Computed properties of RaTiF6 (R-3m)

RaTiF6 was derived from RaMoF6 (R-3m; itself a constructed crystal) by replacing Mo by Ti.

How was it computed?
r2SCAN: meta-GGA DFT (VASP), gave the structure
HSE06: hybrid DFT (VASP), at the r2SCAN geometry
PBEsol: plane-wave DFT (VASP), relaxed for itself

Computing times, on virtual CPUs of a shared Intel Xeon server
Method | k-points | One run
r2SCAN (VASP) | 8×8×8 | 7.3 min on 2 CPUs
PBEsol (VASP) | 8×8×8 | 5 min on 1 CPU
LAK (VASP) | 8×8×8 | 7.7 min on 2 CPUs
HSE06 (VASP) | 4×4×4 | 6.7 min on 12 CPUs
HSE06+BSE (VASP) | 5×5×5 | 8.8 min on 16 CPUs
One run is the wall time to compute the 8-atom cell from scratch, at fixed geometry with those k-points, plus any analysis of its bands, orbitals and charges, which differs between methods. The time of a method with +BSE in its name includes its semilocal bands and screening, but not the run whose gap it borrows.

Spin-orbit coupling is left out of the properties listed below, though the crystal holds Ra.

Where are the atoms?
The crystal is trigonal (R-3m). Its primitive cell in extended XYZ format, in Å:
8
Lattice="0.694 -3.207 3.7655 -4.9945 -0.0167 0 0.694 -3.207 -3.7655" pbc="T T T"
F -1.047 -4.934 0
F -2.559 -1.496 0
F -3.01 -3.834 1.299
F -0.597 -2.597 -1.299
F -3.01 -3.834 -1.299
F -0.597 -2.597 1.299
Ti -1.803 -3.215 0
Ra 0 0 0

Ti has 6 F at 1.88 Å.

What does the calculation predict?
Property | r2SCAN | HSE06 | PBEsol
Band gap (eV) | 5.08 | 6.70 | 4.54
Formation energy (eV/atom) | −3.965 | n/a | −3.668
Volume per atom (Å³) | 15.09 | n/a | 14.86
Harmonic-mean electron mass (m_e) | 5.240 | n/a | 4.498
Harmonic-mean hole mass (m_e) | 3.40 | n/a | 3.35

In r2SCAN the gap is indirect; the valence edge is mainly F p; the conduction edge is mainly Ti d. Excitons were added by the Bethe-Salpeter equation (HSE06+BSE, in VASP), on r2SCAN bands moved rigidly to the gap of HSE06. In tests, such excitons' binding energies lay 10 to 90% above those of published calculations. The ions are held still. In a polar crystal their screening weakens the real binding, at times severalfold if it is well under 1 eV. The equation's k-mesh and limited bands can put its refractive index 5% off, or 10% near the absorption edge. HSE06's gap is often 1 to 3 eV too narrow in a wide-gap crystal, and about 1 eV in a thin film, which puts the excitons too low by as much, and an index up to 15% too high. In HSE06+BSE, the lowest direct exciton's binding energy is 3.32 eV, the lowest bright exciton's energy is 4.12 eV and the mean refractive index at 589 nm is 1.63. The binding energy counts from the smallest direct gap, and that exciton is dark or weak.